Relaxed structures from a DFT study of these cases:
- MoOCl4 adsorbed on a full inhibitor layer of aniline (bound by aniline + OH* → C6H6N* + H2O; 4.5 per nm²), less one molecule per cell, on amorphous Al2O3 with 7.2 OH per nm²
- the reaction [C6H6N]* + MoOCl4 → Cl* + [C6H6N]MoOCl3 at a full inhibitor layer of aniline (bound by aniline + OH* → C6H6N* + H2O; 4.5 per nm²), less one molecule per cell, on amorphous Al2O3 with 7.2 OH per nm²
- the reaction [C6H6N]* + MoOCl4 → Cl* + [C6H6N]MoOCl3 at a full inhibitor layer of aniline (bound by aniline + OH* → C6H6N* + H2O; 4.5 per nm²) on amorphous Al2O3 with 7.2 OH per nm²
- the reaction O-H* + MoOCl4 → O-MoOCl3* + HCl at a full inhibitor layer of aniline (bound by aniline + OH* → C6H6N* + H2O; 4.5 per nm²), less one molecule per cell, on amorphous Al2O3 with 7.2 OH per nm²
- the reaction O-H* + MoOCl4 → O-MoOCl3* + HCl at a full inhibitor layer of aniline (bound by aniline + OH* → C6H6N* + H2O; 4.5 per nm²) on amorphous Al2O3 with 7.2 OH per nm²
- MoOCl4 adsorbed on a full inhibitor layer of aniline (bound by aniline + OH* → C6H6N* + H2O; 4.5 per nm²) on amorphous Al2O3 with 7.2 OH per nm²

They can include metastable forms and reference structures, such as a clean host or a free molecule. Learned potentials proposed many of the starting structures, and made any amorphous part.

A slab (Al36C30Cl3H38MoN5O57), relaxed in r2SCAN+rVV10 with the first 52 atoms held:
170
Lattice="10.3634 0 0 -0.0736 10.699 0 0 0 32.5" pbc="T T F"
H 0.559 4.656 6
H 9.607 0.713 6.199
H 5.632 10.403 6.731
O 0.467 5.129 6.829
O 9.748 10.666 6.761
H 9.216 6.821 7.071
O 5.081 10.394 7.52
H 5.85 3.325 7.611
H 1.074 0.032 7.696
O 8.667 6.339 7.703
O 9.895 2.857 7.856
O 7.309 9.059 7.923
O 7.394 1.112 8.008
O 5.21 2.731 8.013
O 2.407 3.369 8.13
Al 9.449 4.684 8.081
Al 1.776 5.05 8.104
O 2.843 6.349 8.106
Al 8.641 10.293 8.097
O 1.708 0.529 8.281
Al 1.059 2.227 8.485
Al 5.694 1.061 8.626
O 7.882 4.029 8.639
O 9.609 8.793 8.656
Al 8.473 2.212 8.85
Al 5.698 9.097 8.78
Al 8.071 7.672 8.858
O 3.776 9.044 9.201
Al 3.864 3.176 9.336
O 0.419 4.942 9.326
O 9.387 0.712 9.424
Al 3.141 7.388 9.432
O 4.031 1.361 9.509
O 6.329 7.542 9.528
Al 2.936 10.63 9.5
O 5.972 10.427 9.972
Al 6.879 4.149 10.114
O 0.801 2.328 10.245
O 5.134 4.168 10.174
Al 10.305 8.272 10.16
O 1.593 7.613 10.329
O 9.011 7.104 10.36
O 7.605 2.534 10.503
O 2.728 4.054 10.619
Al 0.226 0.58 10.739
O 4.096 6.629 10.674
Al 0.954 4.024 10.781
O 1.936 10.629 10.955
O 7.274 5.504 11.122
Al 5.875 6.843 11.183
O 9.971 9.604 11.252
Al 4.009 4.947 11.604
Al 8.905 5.931 11.715
Al 5.896 10.139 11.662
O 10.065 4.53 11.963
Al 8.063 1.816 12.083
Al 2.02 7.329 12.063
O 6.411 8.468 12.209
O 9.77 1.279 12.251
O 2.491 5.694 12.519
O 6.946 0.555 12.596
O 5.213 5.973 12.644
O 4.453 10.62 12.595
O 4.518 3.547 12.682
O 0.285 7.395 12.698
Al 2.592 10.32 12.68
O 2.842 8.596 12.808
Al 10.078 9.086 12.894
O 7.71 3.175 13.144
O 2.299 1.331 13.312
O 8.617 5.895 13.528
Al 6.047 3.439 13.637
Al 3.571 2.447 13.698
O 0.861 10.114 13.672
Al 0.386 1.136 13.795
Al 9.625 4.258 13.807
Al 7.094 8.523 13.9
O 8.861 8.528 14.037
Al 5.487 0.323 14.078
Al 2.204 5.327 14.174
O 5.226 2.029 14.414
O 0.197 2.822 14.431
Al 5.088 6.172 14.352
O 2.541 3.662 14.467
Al 9.99 6.972 14.512
H 1.606 3.257 14.608
O 0.533 5.432 14.567
O 6.463 7.161 14.793
O 6.699 10.008 14.848
O 6.04 4.727 14.854
H 1.298 8.748 14.861
O 9.374 0.83 15.051
Al 7.616 5.596 15.075
O 3.437 6.248 15.089
O 4.079 10.524 15.224
O 1.163 7.87 15.288
O 8.655 4.121 15.383
H 6.888 2.153 15.795
Al 8.046 0.034 15.887
Al 9.3 2.518 15.859
N 8.797 6.749 16.097
H 8.391 7.683 16.157
Al 2.547 7.261 16.298
N 7.494 1.778 16.526
Cl 2.693 2.039 16.605
H 5.381 3.368 16.707
Mo 3.506 10.678 16.948
Cl 4.349 8.279 17.038
H 9.588 9.372 17.064
N 8.628 9.66 17.218
C 8.493 6.199 17.395
H 9.868 1.025 17.523
N 10.199 1.996 17.504
H 6.73 7.405 17.481
H 10.096 4.796 17.554
Cl 1.467 9.808 17.568
C 6.871 2.221 17.741
C 5.744 3.039 17.671
H 0.77 6.56 17.698
N 1.783 6.534 17.766
C 9.224 5.208 18.04
C 7.32 6.662 17.999
H 6.217 10.01 18.174
O 4.529 0.356 18.275
H 1.458 4.062 18.258
C 8.226 9.386 18.52
C 0.437 2.199 18.706
H 4.144 3.963 18.732
C 5.045 3.372 18.819
H 4.256 6.242 18.792
C 6.906 9.62 18.906
C 7.331 1.826 18.993
C 1.264 3.308 19.008
H 8.212 1.215 19.08
C 2.148 6.536 19.111
H 10.141 8.699 19.226
C 8.833 4.772 19.304
C 6.95 6.238 19.259
H 10.052 0.329 19.495
C 3.479 6.389 19.528
C 9.11 8.895 19.491
C 0.282 1.207 19.713
H 6.082 6.679 19.72
H 9.422 4.025 19.815
H 0.129 6.71 19.823
C 7.719 5.303 19.931
C 6.631 2.167 20.142
C 5.473 2.927 20.063
C 1.169 6.648 20.112
C 1.867 3.405 20.245
C 6.474 9.397 20.2
H 2.507 4.249 20.457
H 5.441 9.608 20.452
C 8.678 8.666 20.789
H 7.443 4.97 20.922
C 3.806 6.387 20.879
C 0.865 1.33 20.951
H 4.915 3.182 20.957
H 6.997 1.816 21.1
C 1.671 2.435 21.228
H 4.84 6.257 21.177
C 7.36 8.917 21.16
C 1.502 6.636 21.456
H 9.386 8.286 21.517
H 0.709 0.554 21.692
C 2.827 6.516 21.858
H 2.155 2.537 22.191
H 0.712 6.704 22.196
H 7.03 8.737 22.176
H 3.092 6.506 22.907

A slab (Al36C30H39N5O56), relaxed in r2SCAN+rVV10 with the first 52 atoms held:
166
Lattice="10.3634 0 0 -0.0736 10.699 0 0 0 30" pbc="T T F"
H 0.559 4.656 6
H 9.607 0.713 6.199
H 5.632 10.403 6.731
O 0.467 5.129 6.829
O 9.748 10.666 6.761
H 9.216 6.821 7.071
O 5.081 10.394 7.52
H 5.85 3.325 7.611
H 1.074 0.032 7.696
O 8.667 6.339 7.703
O 9.895 2.857 7.856
O 7.309 9.059 7.923
O 7.394 1.112 8.008
O 5.21 2.731 8.013
O 2.407 3.369 8.13
Al 9.449 4.684 8.081
Al 1.776 5.05 8.104
O 2.843 6.349 8.106
Al 8.641 10.293 8.097
O 1.708 0.529 8.281
Al 1.059 2.227 8.485
Al 5.694 1.061 8.626
O 7.882 4.029 8.639
O 9.609 8.793 8.656
Al 8.473 2.212 8.85
Al 5.698 9.097 8.78
Al 8.071 7.672 8.858
O 3.776 9.044 9.201
Al 3.864 3.176 9.336
O 0.419 4.942 9.326
O 9.387 0.712 9.424
Al 3.141 7.388 9.432
O 4.031 1.361 9.509
O 6.329 7.542 9.528
Al 2.936 10.63 9.5
O 5.972 10.427 9.972
Al 6.879 4.149 10.114
O 0.801 2.328 10.245
O 5.134 4.168 10.174
Al 10.305 8.272 10.16
O 1.593 7.613 10.329
O 9.011 7.104 10.36
O 7.605 2.534 10.503
O 2.728 4.054 10.619
Al 0.226 0.58 10.739
O 4.096 6.629 10.674
Al 0.954 4.024 10.781
O 1.936 10.629 10.955
O 7.274 5.504 11.122
Al 5.875 6.843 11.183
O 9.971 9.604 11.252
Al 4.009 4.947 11.604
Al 5.875 10.111 11.64
Al 8.893 5.938 11.706
O 10.059 4.548 11.951
Al 8.005 1.806 12.086
Al 1.99 7.274 12.087
O 9.735 1.323 12.219
O 6.372 8.455 12.212
O 4.386 10.541 12.511
O 6.886 0.53 12.587
O 2.49 5.659 12.568
O 5.243 5.952 12.614
O 4.497 3.547 12.741
O 0.274 7.418 12.66
Al 2.545 10.39 12.687
Al 10.089 9.111 12.898
O 2.731 8.545 13.071
O 7.598 3.114 13.154
O 2.321 1.402 13.354
O 8.621 5.927 13.513
O 0.86 10.224 13.54
Al 0.383 1.202 13.725
Al 5.992 3.364 13.729
Al 3.502 2.575 13.832
Al 9.709 4.37 13.804
Al 7.085 8.542 13.9
Al 5.388 0.234 14.034
O 8.834 8.578 13.981
O 0.337 2.919 14.326
Al 2.29 5.361 14.311
Al 5.144 6.161 14.312
O 5.099 1.917 14.494
O 0.572 5.512 14.525
Al 9.97 7.032 14.481
H 1.28 3.259 14.64
O 2.653 3.746 14.782
O 6.497 7.162 14.792
O 6.673 10.035 14.842
O 6.037 4.715 14.898
O 3.51 6.586 14.863
O 3.989 9.901 14.929
O 9.394 0.964 14.973
Al 2.872 8.323 14.954
Al 7.637 5.602 15.085
O 1.015 8.042 15.175
O 8.669 4.12 15.295
Al 8.105 0.057 15.795
Al 9.224 2.553 15.898
H 4.086 9.906 15.901
H 6.728 2.101 16.036
H 2.005 1.602 16.126
N 8.859 6.71 16.084
H 0.94 8.098 16.139
H 8.46 7.625 16.314
N 7.504 1.723 16.579
N 2.957 8.567 16.86
H 1.029 6.218 17.031
H 4.658 6.482 16.994
N 8.779 9.629 17.007
H 9.79 9.708 17.055
H 3.966 0.623 17.238
C 2.004 1.483 17.204
H 2.457 9.397 17.174
N 10.255 2.687 17.381
C 9.264 6.141 17.351
H 5.313 2.947 17.501
H 6.206 9.252 17.547
C 0.23 5.978 17.72
C 3.109 0.923 17.833
C 4.174 6.731 17.928
C 7.15 1.922 17.958
C 0.944 2.019 17.96
H 7.218 5.912 17.974
C 3.274 7.808 17.977
H 9.767 3.223 18.093
C 8.261 5.761 18.245
C 8.252 9.222 18.231
C 5.972 2.588 18.288
C 6.868 9.091 18.396
H 8.9 0.954 18.74
C 7.983 1.469 18.981
H 5.213 5.205 18.99
C 0.552 5.472 18.975
C 4.493 6.01 19.068
C 3.177 0.798 19.215
H 1.594 5.347 19.241
C 2.72 8.117 19.236
H 10.158 9.044 19.209
H 2.034 8.954 19.311
C 9.082 8.962 19.329
C 1.029 1.889 19.362
C 8.578 5.255 19.496
C 5.617 2.763 19.622
C 6.334 8.763 19.633
H 4.047 0.358 19.685
H 5.26 8.683 19.741
H 4.675 3.243 19.859
C 9.913 5.119 19.868
C 2.115 1.282 19.971
H 0.22 2.288 19.964
H 7.784 4.97 20.175
C 7.627 1.655 20.307
C 3.935 6.324 20.302
C 3.047 7.394 20.372
C 6.441 2.301 20.638
C 8.542 8.616 20.556
C 7.163 8.526 20.723
H 10.17 4.728 20.846
H 2.138 1.2 21.053
H 8.278 1.27 21.084
H 4.2 5.76 21.188
H 2.597 7.668 21.319
H 9.206 8.416 21.39
H 6.156 2.43 21.675
H 6.738 8.262 21.683

A slab (Al36C30Cl4H39MoN5O57), relaxed in r2SCAN+rVV10 with the first 52 atoms held:
172
Lattice="10.3634 0 0 -0.0736 10.699 0 0 0 32.5" pbc="T T F"
H 0.559 4.656 6
H 9.607 0.713 6.199
H 5.632 10.403 6.731
O 0.467 5.129 6.829
O 9.748 10.666 6.761
H 9.216 6.821 7.071
O 5.081 10.394 7.52
H 5.85 3.325 7.611
H 1.074 0.032 7.696
O 8.667 6.339 7.703
O 9.895 2.857 7.856
O 7.309 9.059 7.923
O 7.394 1.112 8.008
O 5.21 2.731 8.013
O 2.407 3.369 8.13
Al 9.449 4.684 8.081
Al 1.776 5.05 8.104
O 2.843 6.349 8.106
Al 8.641 10.293 8.097
O 1.708 0.529 8.281
Al 1.059 2.227 8.485
Al 5.694 1.061 8.626
O 7.882 4.029 8.639
O 9.609 8.793 8.656
Al 8.473 2.212 8.85
Al 5.698 9.097 8.78
Al 8.071 7.672 8.858
O 3.776 9.044 9.201
Al 3.864 3.176 9.336
O 0.419 4.942 9.326
O 9.387 0.712 9.424
Al 3.141 7.388 9.432
O 4.031 1.361 9.509
O 6.329 7.542 9.528
Al 2.936 10.63 9.5
O 5.972 10.427 9.972
Al 6.879 4.149 10.114
O 0.801 2.328 10.245
O 5.134 4.168 10.174
Al 10.305 8.272 10.16
O 1.593 7.613 10.329
O 9.011 7.104 10.36
O 7.605 2.534 10.503
O 2.728 4.054 10.619
Al 0.226 0.58 10.739
O 4.096 6.629 10.674
Al 0.954 4.024 10.781
O 1.936 10.629 10.955
O 7.274 5.504 11.122
Al 5.875 6.843 11.183
O 9.971 9.604 11.252
Al 4.009 4.947 11.604
Al 5.883 10.105 11.63
Al 8.898 5.936 11.721
O 10.051 4.56 11.94
Al 8.017 1.815 12.085
Al 1.975 7.258 12.078
O 9.713 1.284 12.241
O 6.382 8.453 12.204
O 4.39 10.497 12.499
O 6.868 0.557 12.569
O 2.486 5.649 12.561
O 5.248 5.947 12.607
O 4.564 3.537 12.687
O 0.255 7.401 12.653
Al 2.534 10.396 12.688
Al 10.093 9.111 12.899
O 2.69 8.547 13.057
O 7.695 3.144 13.179
O 2.4 1.362 13.364
O 8.629 5.883 13.566
O 0.818 10.254 13.576
Al 6.05 3.376 13.681
Al 0.298 1.209 13.801
Al 3.559 2.564 13.764
Al 9.689 4.305 13.832
Al 7.08 8.54 13.89
Al 5.4 0.218 13.994
O 8.825 8.573 13.956
O 0.445 2.947 14.111
Al 2.296 5.342 14.307
Al 5.168 6.14 14.303
O 5.163 1.913 14.424
H 1.359 3.257 14.43
O 0.58 5.491 14.547
Al 9.991 7.007 14.473
O 2.766 3.75 14.738
O 3.529 6.562 14.826
O 6.483 7.17 14.793
O 6.69 10.054 14.813
O 6.096 4.704 14.883
Al 2.887 8.278 14.911
O 4.053 9.776 14.924
O 9.34 1.147 15.14
Al 7.683 5.591 15.15
O 1.018 8.055 15.134
O 8.765 4.099 15.445
Al 8.023 0.148 15.821
H 6.775 2.196 15.819
H 4.128 9.907 15.885
H 1.613 2.081 15.953
H 8.351 7.778 15.985
H 3.943 1.388 16.129
N 8.808 6.867 16.068
H 0.883 8.123 16.088
Al 9.054 2.612 16.402
N 7.287 1.783 16.598
C 1.901 1.365 16.707
H 5.056 3.281 16.657
C 3.227 1.014 16.841
N 2.903 8.326 16.848
H 4.833 6.443 16.855
N 8.55 9.748 17.136
H 2.326 9.074 17.227
H 5.986 9.077 17.319
H 9.548 9.774 17.315
C 8.899 6.792 17.51
C 5.327 2.856 17.616
H 6.799 6.462 17.638
C 0.998 1.039 17.707
C 6.454 2.055 17.745
H 0.633 7.203 17.725
N 10.196 1.818 17.826
C 4.312 6.571 17.791
Cl 1.364 4.557 17.866
C 3.272 7.514 17.879
C 3.677 0.322 17.952
H 4.733 0.166 18.109
C 7.713 6.597 18.205
C 10.052 7.047 18.229
C 6.468 9.248 18.279
C 7.837 9.538 18.316
H 9.524 1.325 18.418
H 3.603 3.652 18.572
Cl 8.638 3.908 18.559
C 4.511 3.086 18.715
C 1.421 0.225 18.765
H 5.558 5.197 18.814
C 4.735 5.885 18.909
C 2.691 10.627 18.913
C 6.803 1.601 19.01
C 2.65 7.644 19.147
H 7.705 1.036 19.154
H 1.829 8.337 19.23
H 4.696 8.874 19.398
C 5.744 9.125 19.452
H 0.753 0.046 19.595
Mo 0.423 3.352 19.625
C 7.673 6.57 19.59
C 10.01 7.033 19.617
C 8.437 9.663 19.575
H 9.499 9.837 19.63
O 1.834 2.496 19.834
H 3.031 10.15 19.821
C 4.847 2.608 19.971
C 6.021 1.885 20.116
H 6.739 6.414 20.108
C 4.141 6.06 20.154
H 0.546 7.2 20.182
C 8.833 6.777 20.3
C 3.081 6.947 20.258
C 6.342 9.293 20.693
C 7.702 9.561 20.743
H 4.2 2.799 20.818
Cl 9.513 1.91 20.957
H 4.496 5.505 21.013
H 6.343 1.529 21.086
H 2.582 7.094 21.21
Cl 0.684 4.753 21.411
H 8.826 6.763 21.382
H 5.758 9.199 21.6
H 8.205 9.683 21.696

A slab (Al36C30Cl4H39MoN5O57), relaxed in r2SCAN+rVV10 with the first 52 atoms held:
172
Lattice="10.3634 0 0 -0.0736 10.699 0 0 0 32.5" pbc="T T F"
H 0.559 4.656 6
H 9.607 0.713 6.199
H 5.632 10.403 6.731
O 0.467 5.129 6.829
O 9.748 10.666 6.761
H 9.216 6.821 7.071
O 5.081 10.394 7.52
H 5.85 3.325 7.611
H 1.074 0.032 7.696
O 8.667 6.339 7.703
O 9.895 2.857 7.856
O 7.309 9.059 7.923
O 7.394 1.112 8.008
O 5.21 2.731 8.013
O 2.407 3.369 8.13
Al 9.449 4.684 8.081
Al 1.776 5.05 8.104
O 2.843 6.349 8.106
Al 8.641 10.293 8.097
O 1.708 0.529 8.281
Al 1.059 2.227 8.485
Al 5.694 1.061 8.626
O 7.882 4.029 8.639
O 9.609 8.793 8.656
Al 8.473 2.212 8.85
Al 5.698 9.097 8.78
Al 8.071 7.672 8.858
O 3.776 9.044 9.201
Al 3.864 3.176 9.336
O 0.419 4.942 9.326
O 9.387 0.712 9.424
Al 3.141 7.388 9.432
O 4.031 1.361 9.509
O 6.329 7.542 9.528
Al 2.936 10.63 9.5
O 5.972 10.427 9.972
Al 6.879 4.149 10.114
O 0.801 2.328 10.245
O 5.134 4.168 10.174
Al 10.305 8.272 10.16
O 1.593 7.613 10.329
O 9.011 7.104 10.36
O 7.605 2.534 10.503
O 2.728 4.054 10.619
Al 0.226 0.58 10.739
O 4.096 6.629 10.674
Al 0.954 4.024 10.781
O 1.936 10.629 10.955
O 7.274 5.504 11.122
Al 5.875 6.843 11.183
O 9.971 9.604 11.252
Al 4.009 4.947 11.604
Al 5.888 10.099 11.629
Al 8.895 5.935 11.721
O 10.055 4.568 11.939
Al 8.014 1.815 12.084
Al 1.98 7.258 12.08
O 9.707 1.28 12.238
O 6.393 8.45 12.204
O 4.394 10.483 12.5
O 6.867 0.554 12.568
O 2.495 5.653 12.57
O 5.249 5.951 12.608
O 4.569 3.54 12.685
O 0.266 7.413 12.665
Al 2.536 10.402 12.687
Al 10.095 9.12 12.899
O 2.693 8.549 13.062
O 7.687 3.147 13.168
O 2.419 1.359 13.36
O 8.636 5.893 13.565
O 0.819 10.262 13.579
Al 6.052 3.38 13.681
Al 0.277 1.212 13.808
Al 3.565 2.566 13.762
Al 9.704 4.312 13.834
Al 7.088 8.542 13.892
Al 5.407 0.223 13.984
O 8.834 8.583 13.965
O 0.463 2.951 14.08
Al 2.304 5.34 14.319
Al 5.176 6.142 14.302
O 5.167 1.913 14.423
H 1.369 3.251 14.424
O 0.589 5.503 14.545
Al 10.001 7.016 14.476
O 2.78 3.75 14.739
O 3.536 6.572 14.838
O 6.489 7.174 14.798
O 6.687 10.054 14.811
O 6.101 4.708 14.885
Al 2.896 8.285 14.903
O 4.049 9.771 14.937
O 9.33 1.157 15.134
Al 7.697 5.587 15.151
O 1.039 8.067 15.167
O 8.768 4.095 15.425
Al 8.016 0.168 15.813
H 6.762 2.205 15.813
H 1.552 2.048 15.947
H 4.115 9.954 15.889
H 8.344 7.776 15.986
H 3.889 1.391 16.109
N 8.821 6.876 16.07
H 0.828 8.194 16.1
Al 9.038 2.642 16.458
N 7.266 1.785 16.592
H 5.021 3.259 16.646
C 1.851 1.327 16.691
C 3.18 0.999 16.819
H 4.897 6.492 16.821
N 2.93 8.308 16.892
N 8.52 9.756 17.138
H 2.309 9.018 17.282
H 5.953 9.109 17.318
H 9.517 9.797 17.326
C 8.926 6.804 17.511
C 5.292 2.831 17.605
H 6.827 6.519 17.648
C 0.955 0.991 17.701
C 6.428 2.044 17.734
H 0.672 7.139 17.709
N 10.15 1.732 17.818
Cl 1.402 4.524 17.795
C 4.378 6.566 17.763
C 3.649 0.304 17.926
C 3.32 7.492 17.892
H 4.708 0.174 18.082
C 7.743 6.624 18.215
C 10.09 7.022 18.222
C 6.439 9.261 18.279
C 7.813 9.54 18.313
H 9.513 1.285 18.478
H 3.537 3.58 18.549
Cl 8.629 3.891 18.459
C 4.463 3.042 18.699
H 5.629 5.159 18.738
C 1.398 0.168 18.751
C 4.8 5.839 18.846
C 2.671 10.595 18.891
C 6.783 1.597 19.003
H 7.706 1.069 19.159
C 2.706 7.599 19.174
H 1.886 8.291 19.276
H 4.671 8.9 19.409
C 5.723 9.129 19.456
Mo 0.439 3.305 19.635
C 7.716 6.558 19.597
C 10.061 6.975 19.611
C 8.421 9.644 19.572
H 9.483 9.817 19.624
H 0.668 10.687 19.591
O 1.818 2.411 19.842
H 3.025 10.133 19.803
C 4.801 2.559 19.957
C 5.989 1.861 20.106
C 4.193 5.971 20.098
H 6.788 6.393 20.122
H 0.606 7.089 20.174
C 8.889 6.718 20.301
C 3.137 6.865 20.251
C 6.33 9.27 20.695
C 7.695 9.527 20.741
H 4.14 2.726 20.798
H 4.541 5.378 20.934
H 6.317 1.513 21.077
Cl 9.419 2.021 21.056
H 2.648 6.969 21.211
Cl 0.837 4.734 21.428
H 8.9 6.655 21.381
H 5.749 9.18 21.605
H 8.203 9.638 21.692

A slab (Al36C24ClH33N4O56), relaxed in r2SCAN+rVV10 with the first 52 atoms held:
154
Lattice="10.3634 0 0 -0.0736 10.699 0 0 0 32.5" pbc="T T F"
H 0.559 4.656 6
H 9.607 0.713 6.199
H 5.632 10.403 6.731
O 0.467 5.129 6.829
O 9.748 10.666 6.761
H 9.216 6.821 7.071
O 5.081 10.394 7.52
H 5.85 3.325 7.611
H 1.074 0.032 7.696
O 8.667 6.339 7.703
O 9.895 2.857 7.856
O 7.309 9.059 7.923
O 7.394 1.112 8.008
O 5.21 2.731 8.013
O 2.407 3.369 8.13
Al 9.449 4.684 8.081
Al 1.776 5.05 8.104
O 2.843 6.349 8.106
Al 8.641 10.293 8.097
O 1.708 0.529 8.281
Al 1.059 2.227 8.485
Al 5.694 1.061 8.626
O 7.882 4.029 8.639
O 9.609 8.793 8.656
Al 8.473 2.212 8.85
Al 5.698 9.097 8.78
Al 8.071 7.672 8.858
O 3.776 9.044 9.201
Al 3.864 3.176 9.336
O 0.419 4.942 9.326
O 9.387 0.712 9.424
Al 3.141 7.388 9.432
O 4.031 1.361 9.509
O 6.329 7.542 9.528
Al 2.936 10.63 9.5
O 5.972 10.427 9.972
Al 6.879 4.149 10.114
O 0.801 2.328 10.245
O 5.134 4.168 10.174
Al 10.305 8.272 10.16
O 1.593 7.613 10.329
O 9.011 7.104 10.36
O 7.605 2.534 10.503
O 2.728 4.054 10.619
Al 0.226 0.58 10.739
O 4.096 6.629 10.674
Al 0.954 4.024 10.781
O 1.936 10.629 10.955
O 7.274 5.504 11.122
Al 5.875 6.843 11.183
O 9.971 9.604 11.252
Al 4.009 4.947 11.604
Al 5.877 10.108 11.637
Al 8.892 5.938 11.708
O 10.063 4.555 11.951
Al 8.006 1.807 12.088
Al 1.993 7.277 12.093
O 9.736 1.327 12.207
O 6.375 8.45 12.208
O 4.385 10.535 12.502
O 6.884 0.53 12.585
O 2.496 5.662 12.578
O 5.244 5.952 12.616
O 4.49 3.549 12.735
O 0.278 7.423 12.67
Al 2.545 10.393 12.688
Al 10.087 9.114 12.899
O 2.73 8.55 13.081
O 7.598 3.118 13.154
O 2.321 1.403 13.348
O 8.627 5.923 13.518
O 0.856 10.228 13.546
Al 0.379 1.208 13.714
Al 5.988 3.371 13.713
Al 3.498 2.577 13.833
Al 9.723 4.377 13.805
Al 7.084 8.532 13.894
Al 5.386 0.237 14.021
O 8.834 8.58 13.986
O 0.345 2.924 14.301
Al 2.299 5.362 14.323
Al 5.147 6.161 14.316
O 5.103 1.92 14.476
O 0.58 5.517 14.534
Al 9.977 7.036 14.494
H 1.275 3.246 14.646
O 2.671 3.75 14.798
O 6.502 7.157 14.794
O 6.658 10.019 14.83
O 9.341 0.978 14.909
O 6.043 4.712 14.896
O 3.517 6.598 14.877
O 3.983 9.929 14.93
Al 2.878 8.339 14.966
Al 7.643 5.599 15.092
O 1.025 8.045 15.195
O 8.691 4.115 15.307
Al 8.096 0.043 15.759
H 6.79 2.099 15.892
Al 9.193 2.533 15.893
H 4.108 9.94 15.898
N 8.858 6.709 16.089
H 0.93 8.114 16.156
H 8.458 7.622 16.323
N 7.495 1.724 16.527
N 2.987 8.635 16.873
N 8.787 9.662 16.996
H 4.996 2.462 17.059
H 1.016 6.248 17.078
H 4.405 6.348 17.06
H 9.793 9.778 17.05
H 2.51 9.489 17.158
Cl 0.326 2.379 17.41
C 9.248 6.124 17.357
H 6.218 9.267 17.554
C 0.208 5.977 17.746
C 6.908 1.847 17.836
H 7.193 5.858 17.941
C 5.57 2.228 17.952
C 3.996 6.702 17.996
C 3.236 7.884 18.017
C 8.234 5.713 18.224
C 8.27 9.235 18.22
C 6.89 9.08 18.39
H 8.684 1.28 18.899
C 7.646 1.569 18.982
C 0.515 5.451 18.997
H 4.86 5.095 19.104
C 4.971 2.309 19.203
C 4.254 5.993 19.16
H 10.187 9.033 19.174
H 3.93 2.601 19.275
H 1.554 5.347 19.283
C 2.747 8.305 19.269
C 9.112 8.953 19.303
H 2.171 9.225 19.323
C 8.539 5.178 19.466
C 6.37 8.705 19.619
H 5.298 8.617 19.735
C 9.867 5.054 19.859
H 7.737 4.865 20.125
C 7.04 1.654 20.228
C 5.704 2.02 20.348
C 3.761 6.422 20.388
C 3.002 7.588 20.427
C 8.586 8.558 20.522
C 7.21 8.445 20.695
H 10.112 4.637 20.828
H 7.622 1.419 21.112
H 5.238 2.075 21.324
H 3.969 5.864 21.292
H 9.259 8.334 21.341
H 2.606 7.949 21.369
H 6.796 8.143 21.649

A molecule (C6Cl3H6MoNO), relaxed in r2SCAN+rVV10:
18
C6Cl3H6MoNO
N -0.907 1 -0.336
C 0.237 0.305 -0.027
C 1.478 0.973 -0.077
C 2.645 0.299 0.22
C 2.606 -1.049 0.57
C 1.384 -1.714 0.629
C 0.204 -1.052 0.341
H -0.726 1.989 -0.473
H 1.502 2.021 -0.354
H 3.592 0.823 0.179
H 3.522 -1.574 0.806
H 1.35 -2.757 0.914
H -0.741 -1.571 0.41
Mo -2.793 0.434 -0.56
O -2.53 -1.068 -1.21
Cl -2.936 0.075 1.702
Cl -2.794 2.225 -2.066
Cl -5.093 0.641 -0.667
